Relaxed structures: Fm-3m KCl(100) on C2/m SrBi2O4(100)

4 cells of KCl(100) on 3 of SrBi2O4(100), with [011] along [010]; the film is strained by +2.6% and −1.7% in the plane and +0.1% along its normal. The learned potential PET-MAD placed the film on the substrate, for up to three pairs of terminations. DFT then relaxed up to 6 Å on each side of the interface, with the rest of the substrate held and the rest of the film rigid, and the same atoms of each slab alone.

The interface (24 Bi, 24 Cl, 24 K, 48 O and 12 Sr atoms), relaxed in r2SCAN+rVV10:
132
Lattice="4.3374 0 0 0 18.107 0 0 0 50.4" pbc="T T F"
Bi 2.169 3.102 7.665
Bi 2.169 9.137 7.665
Bi 2.169 15.173 7.665
O 0.003 3.734 7.962
O 2.171 5.21 8.009
O 0.003 9.77 7.962
O 2.171 11.246 8.009
O 0.003 15.806 7.962
O 2.171 17.282 8.009
Bi 4.337 5.894 8.09
Bi 4.337 11.93 8.09
Bi 4.337 17.965 8.09
O 2.171 2.382 9.559
O 2.171 8.418 9.559
O 2.171 14.454 9.559
O 0.001 5.843 10.103
O 0.001 11.879 10.103
O 0.001 17.914 10.103
Sr 0.001 3.428 10.723
Sr 0.001 9.464 10.723
Sr 0.001 15.499 10.723
Sr 2.17 0.557 11.245
Sr 2.17 6.593 11.245
Sr 2.17 12.628 11.245
O 2.169 4.189 11.873
O 2.169 10.224 11.873
O 2.169 16.26 11.873
O 0 1.597 12.413
O 0 7.633 12.413
O 0 13.669 12.413
Bi 2.169 4.112 13.888
Bi 2.169 10.148 13.888
Bi 2.169 16.184 13.888
O 2.169 0.244 14.04
O 0 4.797 14.034
O 2.169 6.28 14.04
O 0 10.832 14.034
O 2.169 12.316 14.04
O 0 16.868 14.034
Bi 0 0.891 14.327
Bi 0 6.927 14.327
Bi 0 12.962 14.327
Bi 0 3.786 17.215
Bi 0 9.822 17.215
Bi 0 15.857 17.215
O 2.169 4.433 17.502
O 0 5.916 17.508
O 2.169 10.468 17.502
O 0 11.952 17.508
O 2.169 16.504 17.502
O 0 17.987 17.508
Bi 2.169 0.565 17.655
Bi 2.169 6.6 17.655
Bi 2.169 12.636 17.655
O 0 3.08 19.13
O 0 9.115 19.13
O 0 15.151 19.13
O 2.169 0.481 19.663
O 2.169 6.516 19.663
O 2.169 12.559 19.662
Sr 2.169 4.108 20.297
Sr 2.169 10.157 20.294
Sr 2.169 16.18 20.273
Sr 0.001 1.247 20.826
Sr 4.337 7.264 20.809
Sr 0 13.319 20.829
O 0 4.846 21.443
O 0.001 10.929 21.489
O 0.001 16.944 21.485
O 2.17 2.252 21.988
O 2.167 8.321 21.965
O 2.169 14.359 21.957
O 0.003 0.969 23.51
Bi 0 4.819 23.457
O 2.169 5.486 23.538
O 4.337 6.981 23.517
Bi 0.002 10.912 23.514
O 0.002 13.078 23.542
Bi 0.002 16.922 23.501
Bi 2.166 7.595 23.845
O 2.171 11.595 23.807
O 2.171 17.566 23.841
Bi 2.17 1.601 23.908
Bi 2.169 13.739 23.884
K 2.202 16.867 26.952
Cl 0.034 1.063 27.081
Cl 0.039 5.577 27.148
K 2.207 12.229 27.102
Cl 0.034 14.561 27.05
K 2.206 3.347 27.188
Cl 0.04 10.002 27.176
K 2.211 7.802 27.349
K 0.055 0.992 30.209
Cl 2.225 3.279 30.25
Cl 2.223 12.327 30.22
K 0.053 14.604 30.183
Cl 2.222 16.858 30.17
K 0.058 5.528 30.277
Cl 2.226 7.799 30.328
K 0.056 10.088 30.277
Cl 0.06 1.012 33.359
K 2.229 3.276 33.359
Cl 0.06 5.539 33.359
K 2.229 7.803 33.359
Cl 0.06 10.066 33.359
K 2.229 12.329 33.359
Cl 0.06 14.593 33.359
K 2.229 16.856 33.359
K 0.06 1.012 36.483
Cl 2.229 3.276 36.483
K 0.06 5.539 36.483
Cl 2.229 7.803 36.483
K 0.06 10.066 36.483
Cl 2.229 12.329 36.483
K 0.06 14.593 36.483
Cl 2.229 16.856 36.483
Cl 0.056 1.011 39.608
K 2.24 3.284 39.61
Cl 0.056 5.538 39.608
K 2.24 7.811 39.61
Cl 0.056 10.065 39.608
K 2.24 12.337 39.61
Cl 0.056 14.591 39.608
K 2.24 16.864 39.61
K 0.061 1.012 42.712
Cl 2.229 3.273 42.729
K 0.061 5.539 42.712
Cl 2.229 7.8 42.729
K 0.061 10.066 42.712
Cl 2.229 12.327 42.729
K 0.061 14.592 42.712
Cl 2.229 16.854 42.729

The strained slab of Fm-3m KCl(100) alone (24 Cl and 24 K atoms), relaxed in r2SCAN+rVV10:
48
Lattice="4.3374 0 0 0 18.107 0 0 0 28.8" pbc="T T F"
Cl 0.067 1.006 6.596
K 2.24 3.272 6.624
Cl 0.067 5.539 6.608
K 2.236 7.796 6.621
Cl 0.064 10.065 6.6
K 2.233 12.327 6.623
Cl 0.064 14.587 6.601
K 2.237 16.85 6.626
K 0.063 0.999 9.71
Cl 2.229 3.265 9.716
K 0.062 5.528 9.715
Cl 2.229 7.795 9.717
K 0.063 10.052 9.715
Cl 2.23 12.315 9.713
K 0.065 14.576 9.719
Cl 2.231 16.845 9.716
Cl 0.069 1.013 12.834
K 2.237 3.277 12.834
Cl 0.069 5.54 12.834
K 2.237 7.803 12.834
Cl 0.069 10.067 12.834
K 2.237 12.33 12.834
Cl 0.069 14.594 12.834
K 2.237 16.857 12.834
K 0.069 1.013 15.958
Cl 2.237 3.277 15.958
K 0.069 5.54 15.958
Cl 2.237 7.803 15.958
K 0.069 10.067 15.958
Cl 2.237 12.33 15.958
K 0.069 14.594 15.958
Cl 2.237 16.857 15.958
Cl 0.064 1.012 19.083
K 2.248 3.285 19.085
Cl 0.064 5.539 19.083
K 2.248 7.811 19.085
Cl 0.064 10.066 19.083
K 2.248 12.338 19.085
Cl 0.064 14.592 19.083
K 2.248 16.865 19.085
K 0.069 1.013 22.187
Cl 2.237 3.274 22.204
K 0.069 5.54 22.187
Cl 2.237 7.801 22.204
K 0.069 10.066 22.187
Cl 2.237 12.328 22.204
K 0.069 14.593 22.187
Cl 2.237 16.854 22.204
